Relaxed structures from a DFT study of a vacancy of Si next to interstitial H in Si (Fd-3m)

They can include metastable forms and reference structures, such as a clean host or a free molecule. Learned potentials proposed many of the starting structures, and made any amorphous part.

A periodic cell (HSi215, net moment 1 μB), relaxed in HSE06:
216
Lattice="16.3327 0 0 0 0 16.3327 0 -16.3327 0" pbc="T T T"
H 15.101 -1.231 0.041
Si 11.617 -15.684 0.667
Si 0.735 -15.598 0.708
Si 6.123 -15.65 0.673
Si 14.317 -12.972 0.663
Si 3.415 -12.917 0.68
Si 8.864 -12.94 0.675
Si 0.683 -10.21 0.673
Si 6.131 -10.201 0.68
Si 11.578 -10.225 0.674
Si 3.392 -7.468 0.675
Si 8.84 -7.493 0.681
Si 14.287 -7.484 0.677
Si 6.108 -4.754 0.674
Si 11.553 -4.78 0.691
Si 0.648 -4.716 0.667
Si 3.36 -2.015 0.663
Si 8.848 -2.045 0.677
Si 14.203 -2.13 0.813
Si 4.764 -14.291 2.039
Si 10.239 -14.304 2.017
Si 2.042 -11.568 2.039
Si 7.496 -11.573 2.032
Si 12.942 -11.598 2.018
Si 10.206 -8.863 2.034
Si 4.76 -8.837 2.032
Si 15.652 -8.848 2.032
Si 2.029 -6.094 2.017
Si 7.47 -6.127 2.034
Si 12.921 -6.138 2.049
Si 4.735 -3.39 2.018
Si 10.194 -3.411 2.049
Si 7.485 -0.681 2.032
Si 15.662 -14.299 2.054
Si 15.63 -3.446 2.111
Si 2.033 -0.671 2.054
Si 12.886 -0.703 2.111
Si 8.862 -15.657 3.384
Si 14.292 -15.661 3.412
Si 3.406 -15.644 3.413
Si 0.688 -12.927 3.413
Si 6.131 -12.93 3.396
Si 11.577 -12.938 3.394
Si 3.402 -10.201 3.396
Si 8.847 -10.215 3.403
Si 14.295 -10.223 3.385
Si 0.675 -7.471 3.384
Si 6.118 -7.485 3.403
Si 11.561 -7.502 3.402
Si 3.395 -4.756 3.394
Si 8.83 -4.771 3.402
Si 14.269 -4.801 3.447
Si 11.531 -2.064 3.447
Si 0.671 -2.041 3.412
Si 6.109 -2.037 3.385
Si 7.502 -14.293 4.749
Si 2.04 -8.831 4.749
Si 2.048 -14.285 4.771
Si 12.933 -14.292 4.765
Si 4.769 -11.564 4.755
Si 10.214 -11.577 4.759
Si 15.655 -11.562 4.766
Si 12.93 -8.867 4.754
Si 7.484 -8.848 4.761
Si 4.755 -6.119 4.759
Si 10.198 -6.135 4.76
Si 15.649 -6.149 4.784
Si 2.041 -3.4 4.765
Si 7.465 -3.402 4.754
Si 12.913 -3.419 4.789
Si 4.771 -0.677 4.766
Si 10.184 -0.684 4.784
Si 15.65 -0.683 4.776
Si 11.566 -15.654 6.123
Si 0.684 -15.649 6.126
Si 6.144 -15.65 6.119
Si 3.413 -12.92 6.125
Si 8.853 -12.934 6.122
Si 14.292 -12.926 6.123
Si 0.683 -10.189 6.119
Si 6.126 -10.207 6.125
Si 11.571 -10.217 6.125
Si 3.398 -7.479 6.122
Si 8.842 -7.491 6.128
Si 14.286 -7.514 6.131
Si 0.679 -4.767 6.123
Si 6.115 -4.762 6.125
Si 11.551 -4.781 6.139
Si 3.406 -2.04 6.123
Si 8.818 -2.046 6.131
Si 14.285 -2.048 6.129
Si 4.786 -14.283 7.473
Si 10.212 -14.294 7.49
Si 15.655 -14.285 7.48
Si 7.492 -11.57 7.483
Si 12.934 -11.573 7.492
Si 2.049 -11.547 7.473
Si 10.208 -8.854 7.485
Si 15.653 -8.851 7.505
Si 4.763 -8.84 7.483
Si 2.039 -6.121 7.49
Si 7.479 -6.124 7.485
Si 12.922 -6.149 7.484
Si 4.76 -3.399 7.492
Si 10.183 -3.41 7.484
Si 15.65 -3.409 7.483
Si 2.047 -0.678 7.48
Si 7.482 -0.679 7.505
Si 12.924 -0.683 7.483
Si 14.292 -15.652 8.834
Si 3.423 -15.645 8.824
Si 0.687 -12.91 8.824
Si 14.286 -4.781 8.83
Si 0.681 -2.04 8.834
Si 11.552 -2.047 8.83
Si 8.86 -15.656 8.86
Si 6.138 -12.927 8.851
Si 11.574 -12.935 8.853
Si 3.405 -10.194 8.851
Si 8.85 -10.212 8.85
Si 14.294 -10.219 8.862
Si 0.677 -7.472 8.86
Si 6.12 -7.482 8.85
Si 11.565 -7.5 8.858
Si 3.397 -4.759 8.853
Si 8.832 -4.767 8.858
Si 6.114 -2.038 8.862
Si 2.073 -14.259 10.155
Si 7.5 -14.291 10.216
Si 12.94 -14.3 10.21
Si 4.775 -11.558 10.206
Si 10.214 -11.574 10.213
Si 15.663 -11.58 10.218
Si 12.932 -8.858 10.222
Si 2.042 -8.833 10.216
Si 7.487 -8.846 10.207
Si 4.759 -6.118 10.213
Si 10.2 -6.133 10.212
Si 15.644 -6.108 10.223
Si 2.033 -3.393 10.21
Si 7.475 -3.401 10.222
Si 12.906 -3.427 10.166
Si 4.753 -0.669 10.218
Si 10.224 -0.688 10.223
Si 15.655 -0.678 10.189
Si 0.717 -15.615 11.489
Si 14.265 -2.068 11.502
Si 11.605 -15.667 11.588
Si 6.13 -15.648 11.572
Si 14.306 -12.955 11.577
Si 3.413 -12.919 11.558
Si 8.868 -12.937 11.583
Si 0.685 -10.203 11.572
Si 6.132 -10.2 11.575
Si 11.577 -10.227 11.585
Si 3.395 -7.465 11.583
Si 8.842 -7.491 11.577
Si 14.289 -7.485 11.576
Si 6.106 -4.755 11.585
Si 11.564 -4.769 11.563
Si 0.666 -4.727 11.588
Si 3.378 -2.027 11.577
Si 8.848 -2.043 11.576
Si 4.77 -14.28 12.924
Si 10.239 -14.31 12.94
Si 15.704 -14.326 12.907
Si 2.052 -11.562 12.924
Si 7.499 -11.569 12.932
Si 12.949 -11.599 12.941
Si 10.213 -8.854 12.934
Si 4.763 -8.834 12.932
Si 15.653 -8.845 12.935
Si 2.023 -6.093 12.94
Si 7.479 -6.119 12.934
Si 12.929 -6.118 12.932
Si 4.733 -3.383 12.941
Si 10.214 -3.403 12.932
Si 15.616 -3.339 12.93
Si 7.487 -0.68 12.935
Si 12.994 -0.716 12.93
Si 2.006 -0.629 12.907
Si 14.631 -15.94 14.245
Si 0.393 -1.701 14.245
Si 8.859 -15.659 14.295
Si 3.4 -15.638 14.276
Si 11.683 -13.045 14.31
Si 0.695 -12.932 14.276
Si 6.133 -12.925 14.29
Si 3.407 -10.2 14.29
Si 8.877 -10.233 14.298
Si 14.299 -10.217 14.294
Si 0.673 -7.474 14.295
Si 6.099 -7.456 14.298
Si 11.571 -7.486 14.293
Si 8.847 -4.762 14.293
Si 14.287 -4.745 14.289
Si 3.288 -4.65 14.31
Si 6.115 -2.034 14.294
Si 11.588 -2.046 14.289
Si 13.136 -14.492 15.625
Si 2.059 -14.274 15.644
Si 7.493 -14.293 15.648
Si 4.774 -11.558 15.65
Si 10.27 -11.631 15.642
Si 15.664 -11.583 15.646
Si 12.933 -8.853 15.649
Si 2.04 -8.84 15.648
Si 7.486 -8.846 15.646
Si 4.702 -6.063 15.642
Si 7.48 -3.4 15.649
Si 1.84 -3.196 15.625
Si 4.75 -0.669 15.646
Si 10.199 -6.134 15.655
Si 15.641 -6.11 15.651
Si 12.91 -3.422 15.667
Si 10.222 -0.691 15.651

A periodic cell (HSi215, charge +1), relaxed in HSE06:
216
Lattice="16.3327 0 0 0 0 16.3327 0 -16.3327 0" pbc="T T T"
Si 0.702 -15.628 0.567
Si 6.131 -15.652 0.677
Si 11.576 -15.672 0.686
Si 3.411 -12.922 0.678
Si 8.852 -12.934 0.68
Si 14.294 -12.918 0.677
Si 0.681 -10.202 0.677
Si 6.121 -10.211 0.68
Si 11.57 -10.21 0.68
Si 3.398 -7.48 0.68
Si 8.833 -7.5 0.686
Si 14.286 -7.488 0.686
Si 0.66 -4.757 0.687
Si 6.123 -4.762 0.68
Si 11.533 -4.8 0.702
Si 3.414 -2.038 0.677
Si 8.845 -2.047 0.685
Si 14.186 -2.148 0.786
Si 4.759 -14.297 2.03
Si 10.215 -14.295 2.037
Si 15.628 -14.341 1.982
Si 2.035 -11.574 2.03
Si 7.484 -11.575 2.037
Si 12.928 -11.567 2.044
Si 10.2 -8.858 2.044
Si 4.758 -8.849 2.037
Si 15.651 -8.847 2.042
Si 2.038 -6.118 2.037
Si 7.475 -6.132 2.044
Si 4.765 -3.405 2.044
Si 1.99 -0.703 1.981
Si 7.486 -0.682 2.042
Si 12.917 -6.144 2.055
Si 15.628 -3.451 2.09
Si 10.189 -3.416 2.055
Si 12.882 -0.705 2.089
Si 3.37 -15.653 3.365
Si 8.851 -15.656 3.4
Si 14.285 -15.672 3.395
Si 0.68 -12.962 3.366
Si 6.121 -12.935 3.398
Si 11.57 -12.933 3.401
Si 3.397 -10.211 3.398
Si 8.841 -10.217 3.405
Si 14.291 -10.21 3.401
Si 0.676 -7.482 3.4
Si 6.116 -7.491 3.405
Si 11.558 -7.502 3.413
Si 3.399 -4.762 3.401
Si 8.83 -4.774 3.413
Si 14.269 -4.8 3.439
Si 11.533 -2.063 3.439
Si 0.66 -2.048 3.395
Si 6.123 -2.042 3.401
Si 2.033 -14.3 4.749
Si 15.649 -11.588 4.742
Si 4.744 -0.683 4.742
Si 7.487 -14.294 4.757
Si 12.934 -14.295 4.756
Si 4.762 -11.57 4.756
Si 10.207 -11.575 4.764
Si 7.482 -8.85 4.764
Si 12.928 -8.858 4.771
Si 2.039 -8.845 4.757
Si 4.757 -6.126 4.764
Si 10.201 -6.132 4.771
Si 15.648 -6.144 4.783
Si 2.038 -3.399 4.756
Si 7.475 -3.405 4.771
Si 12.917 -3.416 4.782
Si 10.189 -0.685 4.783
Si 15.647 -0.686 4.765
Si 0.677 -15.655 6.12
Si 6.119 -15.654 6.11
Si 11.571 -15.656 6.121
Si 3.401 -12.932 6.111
Si 8.847 -12.935 6.124
Si 14.291 -12.934 6.119
Si 0.679 -10.214 6.11
Si 6.122 -10.21 6.123
Si 11.566 -10.217 6.13
Si 3.397 -7.486 6.124
Si 8.841 -7.492 6.13
Si 14.286 -7.5 6.139
Si 0.676 -4.761 6.12
Si 6.116 -4.766 6.13
Si 11.558 -4.774 6.141
Si 3.398 -2.041 6.119
Si 8.833 -2.047 6.139
Si 14.286 -2.047 6.126
Si 4.769 -14.288 7.472
Si 10.215 -14.294 7.484
Si 15.655 -14.29 7.48
Si 2.045 -11.564 7.472
Si 7.489 -11.569 7.482
Si 12.934 -11.575 7.488
Si 10.208 -8.85 7.489
Si 15.654 -8.853 7.492
Si 4.764 -8.844 7.482
Si 2.039 -6.118 7.484
Si 7.482 -6.125 7.489
Si 12.928 -6.132 7.496
Si 4.758 -3.399 7.487
Si 10.2 -3.405 7.496
Si 15.651 -3.403 7.485
Si 2.043 -0.678 7.48
Si 7.48 -0.679 7.492
Si 12.93 -0.682 7.485
Si 14.294 -15.652 8.84
Si 3.411 -15.648 8.832
Si 0.685 -12.921 8.832
Si 6.131 -12.929 8.841
Si 3.403 -10.202 8.841
Si 8.848 -10.21 8.849
Si 6.122 -7.484 8.849
Si 3.397 -4.759 8.85
Si 14.291 -4.762 8.849
Si 0.681 -2.038 8.84
Si 6.122 -2.042 8.85
Si 11.57 -2.042 8.849
Si 8.862 -15.654 8.853
Si 11.573 -12.935 8.85
Si 14.291 -10.211 8.85
Si 0.679 -7.471 8.852
Si 11.566 -7.491 8.855
Si 8.841 -4.766 8.855
Si 2.061 -14.271 10.181
Si 7.499 -14.288 10.203
Si 12.941 -14.297 10.213
Si 4.773 -11.56 10.199
Si 10.215 -11.57 10.209
Si 15.664 -11.565 10.204
Si 2.045 -8.833 10.202
Si 7.489 -8.844 10.208
Si 12.934 -8.849 10.213
Si 4.762 -6.117 10.209
Si 10.207 -6.126 10.214
Si 15.649 -6.104 10.227
Si 2.035 -3.391 10.212
Si 7.484 -3.399 10.214
Si 12.928 -3.405 10.206
Si 4.768 -0.668 10.203
Si 10.229 -0.683 10.227
Si 15.658 -0.675 10.2
Si 0.702 -15.631 11.528
Si 11.607 -15.653 11.601
Si 6.14 -15.648 11.56
Si 3.414 -12.918 11.557
Si 8.86 -12.932 11.571
Si 14.293 -12.922 11.561
Si 0.685 -10.193 11.56
Si 6.131 -10.202 11.568
Si 11.573 -10.212 11.574
Si 3.401 -7.473 11.57
Si 8.847 -7.486 11.574
Si 14.291 -7.48 11.573
Si 6.121 -4.759 11.574
Si 11.57 -4.762 11.572
Si 0.68 -4.727 11.6
Si 3.411 -2.04 11.56
Si 8.852 -2.041 11.573
Si 14.294 -2.038 11.557
Si 4.79 -14.272 12.91
Si 10.222 -14.3 12.938
Si 15.706 -14.266 12.905
Si 7.499 -11.564 12.927
Si 12.941 -11.574 12.936
Si 2.061 -11.542 12.91
Si 4.769 -8.833 12.927
Si 10.214 -8.846 12.933
Si 15.655 -8.841 12.928
Si 2.033 -6.111 12.938
Si 7.487 -6.118 12.933
Si 12.934 -6.118 12.933
Si 4.759 -3.391 12.936
Si 10.215 -3.399 12.933
Si 7.491 -0.678 12.929
Si 2.067 -0.626 12.904
Si 15.628 -3.344 12.98
Si 12.992 -0.703 12.982
Si 8.852 -15.655 14.294
Si 3.443 -15.631 14.27
Si 14.409 -15.632 14.271
Si 11.606 -12.962 14.292
Si 0.702 -12.889 14.269
Si 6.14 -12.922 14.287
Si 3.411 -10.193 14.287
Si 8.862 -10.214 14.292
Si 14.294 -10.202 14.291
Si 0.677 -7.481 14.294
Si 6.119 -7.471 14.292
Si 11.571 -7.482 14.295
Si 8.851 -4.761 14.295
Si 14.285 -4.757 14.311
Si 3.371 -4.727 14.291
Si 6.131 -2.038 14.291
Si 11.576 -2.047 14.311
Si 0.704 -1.93 14.266
Si 2.067 -14.265 15.598
Si 7.491 -14.29 15.649
Si 4.768 -11.565 15.64
Si 15.658 -11.562 15.646
Si 2.043 -8.841 15.649
Si 4.771 -0.675 15.646
Si 12.991 -14.343 15.675
Si 10.229 -11.588 15.655
Si 7.48 -8.853 15.65
Si 12.93 -8.847 15.653
Si 4.745 -6.104 15.655
Si 10.189 -6.144 15.656
Si 15.647 -6.126 15.657
Si 12.882 -3.451 15.676
Si 7.486 -3.403 15.653
Si 1.991 -3.343 15.675
Si 10.207 -0.686 15.657
H 15.042 -1.293 16.264

A periodic cell (HSi215, charge -1, net moment 2 μB), relaxed in HSE06:
216
Lattice="16.3327 0 0 0 0 16.3327 0 -16.3327 0" pbc="T T T"
Si 0.68 -15.653 0.673
Si 6.122 -15.654 0.67
Si 11.576 -15.652 0.675
Si 3.399 -12.934 0.67
Si 8.849 -12.933 0.678
Si 14.294 -12.932 0.675
Si 0.679 -10.211 0.67
Si 6.123 -10.209 0.678
Si 11.57 -10.214 0.683
Si 3.399 -7.484 0.678
Si 8.845 -7.488 0.683
Si 14.29 -7.495 0.69
Si 0.68 -4.757 0.675
Si 6.119 -4.763 0.683
Si 11.565 -4.768 0.69
Si 3.401 -2.039 0.675
Si 8.837 -2.043 0.69
Si 14.292 -2.041 0.68
Si 4.766 -14.29 2.033
Si 10.215 -14.292 2.04
Si 15.654 -14.292 2.039
Si 2.043 -11.567 2.033
Si 7.489 -11.569 2.039
Si 12.934 -11.574 2.043
Si 15.655 -8.851 2.046
Si 4.764 -8.844 2.039
Si 10.21 -8.848 2.043
Si 2.04 -6.118 2.04
Si 7.485 -6.123 2.043
Si 12.932 -6.127 2.049
Si 4.759 -3.398 2.043
Si 10.206 -3.401 2.049
Si 15.654 -3.399 2.043
Si 2.041 -0.678 2.039
Si 7.482 -0.677 2.046
Si 12.933 -0.679 2.043
Si 8.857 -15.654 3.406
Si 14.297 -15.652 3.406
Si 3.406 -15.649 3.397
Si 0.684 -12.926 3.397
Si 6.128 -12.93 3.399
Si 11.576 -12.936 3.408
Si 3.402 -10.205 3.399
Si 8.849 -10.209 3.404
Si 14.295 -10.21 3.405
Si 0.679 -7.476 3.405
Si 6.123 -7.483 3.404
Si 11.57 -7.488 3.408
Si 3.397 -4.757 3.408
Si 8.845 -4.763 3.408
Si 14.293 -4.76 3.408
Si 0.68 -2.036 3.406
Si 6.122 -2.038 3.405
Si 11.573 -2.04 3.408
Si 2.047 -14.286 4.756
Si 7.494 -14.29 4.762
Si 12.938 -14.295 4.774
Si 4.768 -11.565 4.76
Si 10.214 -11.57 4.765
Si 15.656 -11.57 4.764
Si 2.043 -8.839 4.762
Si 7.489 -8.844 4.764
Si 12.934 -8.848 4.768
Si 4.762 -6.119 4.765
Si 10.211 -6.122 4.769
Si 15.657 -6.109 4.777
Si 2.038 -3.395 4.774
Si 7.484 -3.398 4.768
Si 12.939 -3.393 4.772
Si 4.763 -0.677 4.764
Si 10.224 -0.676 4.777
Si 15.657 -0.675 4.773
Si 0.693 -15.639 6.123
Si 6.13 -15.649 6.121
Si 3.408 -12.925 6.12
Si 8.858 -12.934 6.128
Si 14.305 -12.936 6.13
Si 0.684 -10.202 6.121
Si 6.128 -10.205 6.125
Si 11.576 -10.213 6.13
Si 3.399 -7.475 6.128
Si 8.849 -7.484 6.128
Si 14.294 -7.481 6.127
Si 6.12 -4.757 6.13
Si 11.575 -4.758 6.127
Si 3.397 -2.028 6.13
Si 8.852 -2.039 6.127
Si 14.297 -2.035 6.142
Si 11.601 -15.665 6.154
Si 0.668 -4.731 6.154
Si 4.771 -14.286 7.481
Si 10.225 -14.295 7.49
Si 15.656 -14.302 7.496
Si 2.047 -11.561 7.481
Si 7.494 -11.567 7.484
Si 12.938 -11.58 7.49
Si 4.766 -8.839 7.484
Si 10.215 -8.845 7.487
Si 15.654 -8.844 7.487
Si 2.037 -6.108 7.49
Si 7.487 -6.118 7.487
Si 12.941 -6.113 7.49
Si 4.753 -3.395 7.49
Si 10.22 -3.392 7.49
Si 15.678 -3.332 7.542
Si 2.031 -0.677 7.496
Si 7.489 -0.678 7.487
Si 13.001 -0.655 7.542
Si 8.854 -15.653 8.848
Si 3.404 -15.64 8.834
Si 0.693 -12.929 8.834
Si 6.13 -12.926 8.844
Si 3.406 -10.202 8.844
Si 8.857 -10.211 8.849
Si 14.297 -10.211 8.847
Si 0.68 -7.478 8.848
Si 6.122 -7.476 8.849
Si 11.576 -7.481 8.847
Si 8.852 -4.757 8.847
Si 14.302 -4.743 8.849
Si 6.122 -2.036 8.847
Si 11.59 -2.031 8.849
Si 14.469 -15.731 8.925
Si 11.602 -12.96 8.86
Si 3.373 -4.731 8.86
Si 0.602 -1.865 8.925
Si 2.031 -14.301 10.204
Si 7.489 -14.292 10.206
Si 13.001 -14.347 10.182
Si 4.763 -11.569 10.204
Si 10.224 -11.583 10.203
Si 15.657 -11.578 10.203
Si 7.482 -8.851 10.205
Si 2.041 -8.844 10.206
Si 12.933 -8.848 10.206
Si 4.75 -6.109 10.203
Si 10.195 -6.138 10.209
Si 15.65 -6.116 10.21
Si 7.484 -3.399 10.206
Si 12.896 -3.437 10.218
Si 1.985 -3.331 10.182
Si 4.754 -0.675 10.203
Si 10.217 -0.682 10.21
H 15.058 -1.275 10.801
Si 0.603 -15.729 11.393
Si 6.122 -15.652 11.563
Si 11.59 -15.654 11.558
Si 3.397 -12.935 11.555
Si 8.852 -12.932 11.566
Si 14.297 -12.947 11.563
Si 0.68 -10.211 11.563
Si 6.123 -10.21 11.566
Si 11.573 -10.213 11.567
Si 3.401 -7.48 11.566
Si 8.838 -7.495 11.57
Si 14.292 -7.485 11.568
Si 6.12 -4.76 11.567
Si 11.545 -4.788 11.577
Si 0.678 -4.743 11.558
Si 3.386 -2.035 11.563
Si 8.848 -2.041 11.568
Si 14.201 -2.132 11.659
Si 4.753 -14.295 12.922
Si 10.22 -14.295 12.919
Si 15.678 -14.347 12.859
Si 2.038 -11.579 12.922
Si 7.484 -11.574 12.926
Si 12.939 -11.577 12.921
Si 10.206 -8.855 12.928
Si 4.759 -8.848 12.926
Si 15.654 -8.848 12.927
Si 2.037 -6.113 12.919
Si 7.478 -6.127 12.928
Si 12.924 -6.135 12.936
Si 4.756 -3.394 12.921
Si 10.198 -3.408 12.936
Si 1.986 -0.655 12.859
Si 7.484 -0.679 12.927
Si 15.642 -3.437 12.964
Si 12.896 -0.691 12.964
Si 3.373 -15.665 14.259
Si 8.852 -15.652 14.284
Si 14.301 -15.655 14.27
Si 0.668 -12.959 14.259
Si 6.12 -12.936 14.284
Si 11.575 -12.932 14.285
Si 3.397 -10.213 14.284
Si 8.845 -10.214 14.29
Si 14.293 -10.213 14.287
Si 0.68 -7.481 14.284
Si 6.119 -7.488 14.29
Si 11.565 -7.495 14.295
Si 3.401 -4.758 14.285
Si 8.837 -4.768 14.295
Si 14.283 -4.788 14.315
Si 0.678 -2.031 14.27
Si 6.12 -2.04 14.287
Si 11.545 -2.05 14.315
Si 2.037 -14.295 15.636
Si 7.487 -14.292 15.645
Si 12.941 -14.295 15.64
Si 4.763 -11.57 15.646
Si 10.211 -11.574 15.649
Si 15.657 -11.582 15.636
Si 2.041 -8.845 15.645
Si 4.759 -6.122 15.649
Si 2.037 -3.392 15.64
Si 4.75 -0.676 15.636
Si 15.65 -0.682 15.644
Si 12.932 -8.855 15.654
Si 7.485 -8.848 15.65
Si 10.205 -6.127 15.655
Si 15.651 -6.138 15.666
Si 7.478 -3.401 15.654
Si 12.924 -3.408 15.662
Si 10.194 -0.681 15.666

A periodic cell (HSi215, charge +1), relaxed in HSE06:
216
Lattice="16.3327 0 0 0 0 16.3327 0 -16.3327 0" pbc="T T T"
H 15.098 -1.236 0.041
Si 6.132 -15.653 0.672
Si 11.602 -15.68 0.672
Si 3.419 -12.914 0.69
Si 8.86 -12.938 0.675
Si 14.295 -12.941 0.653
Si 0.68 -10.201 0.672
Si 6.126 -10.207 0.68
Si 11.571 -10.218 0.673
Si 3.395 -7.473 0.675
Si 8.837 -7.496 0.681
Si 14.285 -7.485 0.679
Si 6.115 -4.761 0.673
Si 11.55 -4.783 0.695
Si 0.653 -4.731 0.673
Si 3.392 -2.038 0.653
Si 8.848 -2.048 0.679
Si 0.863 -15.469 0.818
Si 14.203 -2.13 0.818
Si 4.77 -14.296 2.032
Si 10.229 -14.302 2.022
Si 2.037 -11.563 2.032
Si 7.492 -11.574 2.032
Si 12.93 -11.584 2.027
Si 10.202 -8.861 2.037
Si 4.759 -8.841 2.032
Si 15.649 -8.845 2.035
Si 2.031 -6.103 2.022
Si 7.472 -6.131 2.037
Si 4.749 -3.403 2.028
Si 7.488 -0.684 2.035
Si 15.604 -14.294 2.052
Si 12.918 -6.141 2.05
Si 15.626 -3.458 2.107
Si 10.192 -3.415 2.05
Si 2.039 -0.728 2.052
Si 12.875 -0.706 2.106
Si 8.859 -15.658 3.388
Si 14.274 -15.678 3.425
Si 3.403 -15.635 3.405
Si 0.698 -12.93 3.405
Si 6.13 -12.93 3.397
Si 11.571 -12.937 3.395
Si 3.402 -10.203 3.397
Si 8.844 -10.216 3.403
Si 14.29 -10.216 3.387
Si 0.675 -7.474 3.388
Si 6.117 -7.489 3.403
Si 11.558 -7.503 3.405
Si 3.396 -4.762 3.395
Si 8.83 -4.775 3.405
Si 14.266 -4.807 3.449
Si 0.654 -2.059 3.425
Si 11.526 -2.067 3.449
Si 6.116 -2.043 3.387
Si 7.497 -14.295 4.75
Si 2.038 -8.836 4.75
Si 2.04 -14.293 4.771
Si 12.925 -14.29 4.768
Si 4.766 -11.567 4.754
Si 10.209 -11.577 4.76
Si 15.643 -11.57 4.759
Si 7.482 -8.851 4.761
Si 12.926 -8.864 4.76
Si 15.647 -6.151 4.785
Si 4.756 -6.124 4.76
Si 10.198 -6.135 4.764
Si 2.043 -3.408 4.768
Si 7.469 -3.407 4.76
Si 12.912 -3.421 4.787
Si 4.763 -0.69 4.759
Si 10.182 -0.686 4.785
Si 15.647 -0.686 4.783
Si 0.679 -15.653 6.131
Si 6.134 -15.651 6.113
Si 11.563 -15.657 6.125
Si 3.41 -12.923 6.122
Si 8.849 -12.936 6.123
Si 14.288 -12.931 6.125
Si 0.682 -10.199 6.113
Si 6.124 -10.209 6.124
Si 11.567 -10.218 6.126
Si 3.397 -7.484 6.123
Si 8.84 -7.492 6.128
Si 14.284 -7.511 6.134
Si 0.676 -4.77 6.125
Si 6.115 -4.766 6.126
Si 11.552 -4.781 6.14
Si 14.28 -2.053 6.133
Si 3.402 -2.045 6.125
Si 8.822 -2.049 6.134
Si 4.78 -14.287 7.472
Si 10.209 -14.294 7.489
Si 15.652 -14.286 7.483
Si 2.046 -11.553 7.472
Si 7.49 -11.57 7.482
Si 12.93 -11.572 7.491
Si 10.207 -8.853 7.486
Si 15.651 -8.854 7.498
Si 4.763 -8.843 7.482
Si 2.039 -6.123 7.489
Si 7.48 -6.126 7.486
Si 12.923 -6.144 7.489
Si 4.761 -3.403 7.491
Si 10.189 -3.41 7.489
Si 15.65 -3.409 7.485
Si 2.047 -0.68 7.483
Si 7.479 -0.682 7.498
Si 12.924 -0.683 7.485
Si 14.291 -15.653 8.837
Si 3.42 -15.648 8.826
Si 0.685 -12.913 8.826
Si 6.135 -12.929 8.846
Si 3.404 -10.198 8.846
Si 8.848 -10.212 8.848
Si 6.121 -7.484 8.848
Si 14.286 -4.776 8.838
Si 0.68 -2.042 8.837
Si 11.557 -2.047 8.838
Si 8.858 -15.656 8.856
Si 11.571 -12.936 8.851
Si 14.291 -10.216 8.857
Si 0.677 -7.475 8.856
Si 11.564 -7.498 8.857
Si 3.397 -4.762 8.851
Si 8.835 -4.769 8.857
Si 6.117 -2.042 8.857
Si 2.069 -14.264 10.161
Si 7.499 -14.29 10.21
Si 12.938 -14.299 10.209
Si 4.774 -11.559 10.201
Si 10.213 -11.572 10.211
Si 15.662 -11.573 10.21
Si 12.931 -8.854 10.219
Si 2.042 -8.834 10.21
Si 7.487 -8.846 10.206
Si 4.761 -6.12 10.211
Si 10.202 -6.131 10.212
Si 15.645 -6.108 10.223
Si 2.034 -3.395 10.209
Si 7.479 -3.401 10.219
Si 12.913 -3.419 10.181
Si 4.76 -0.671 10.21
Si 10.225 -0.688 10.224
Si 15.655 -0.678 10.192
Si 0.713 -15.62 11.499
Si 14.276 -2.057 11.522
Si 6.135 -15.651 11.565
Si 11.605 -15.662 11.59
Si 3.413 -12.92 11.554
Si 8.865 -12.936 11.577
Si 14.298 -12.939 11.566
Si 0.682 -10.198 11.565
Si 6.131 -10.202 11.57
Si 11.574 -10.221 11.58
Si 3.397 -7.468 11.577
Si 8.843 -7.49 11.575
Si 14.289 -7.482 11.575
Si 6.112 -4.759 11.58
Si 11.566 -4.767 11.566
Si 0.671 -4.728 11.59
Si 3.394 -2.035 11.566
Si 8.851 -2.044 11.575
Si 4.78 -14.276 12.914
Si 10.232 -14.307 12.937
Si 15.698 -14.305 12.896
Si 2.056 -11.553 12.914
Si 7.499 -11.567 12.927
Si 12.944 -11.59 12.937
Si 10.213 -8.85 12.933
Si 4.766 -8.834 12.927
Si 15.653 -8.843 12.931
Si 2.026 -6.101 12.937
Si 7.482 -6.12 12.933
Si 12.931 -6.116 12.933
Si 4.743 -3.389 12.937
Si 10.216 -3.402 12.933
Si 15.621 -3.342 12.946
Si 7.49 -0.68 12.931
Si 12.991 -0.712 12.946
Si 2.028 -0.634 12.896
Si 14.561 -15.833 14.256
Si 3.427 -15.652 14.26
Si 8.857 -15.659 14.293
Si 11.654 -13.016 14.301
Si 0.681 -12.906 14.26
Si 6.137 -12.927 14.285
Si 3.406 -10.196 14.285
Si 8.871 -10.227 14.294
Si 14.292 -10.208 14.288
Si 0.674 -7.476 14.293
Si 6.106 -7.462 14.294
Si 11.57 -7.483 14.293
Si 8.85 -4.763 14.293
Si 3.317 -4.679 14.301
Si 14.287 -4.747 14.298
Si 6.125 -2.041 14.288
Si 11.586 -2.045 14.298
Si 0.5 -1.773 14.256
Si 13.084 -14.445 15.633
Si 2.075 -14.258 15.587
Si 7.495 -14.292 15.646
Si 4.772 -11.561 15.636
Si 10.255 -11.616 15.644
Si 15.66 -11.566 15.644
Si 7.483 -8.85 15.644
Si 2.041 -8.838 15.646
Si 12.929 -8.849 15.65
Si 4.716 -6.078 15.644
Si 7.484 -3.403 15.65
Si 1.888 -3.249 15.633
Si 4.766 -0.673 15.644
Si 10.198 -6.135 15.655
Si 15.643 -6.116 15.652
Si 12.909 -3.424 15.671
Si 10.217 -0.69 15.652
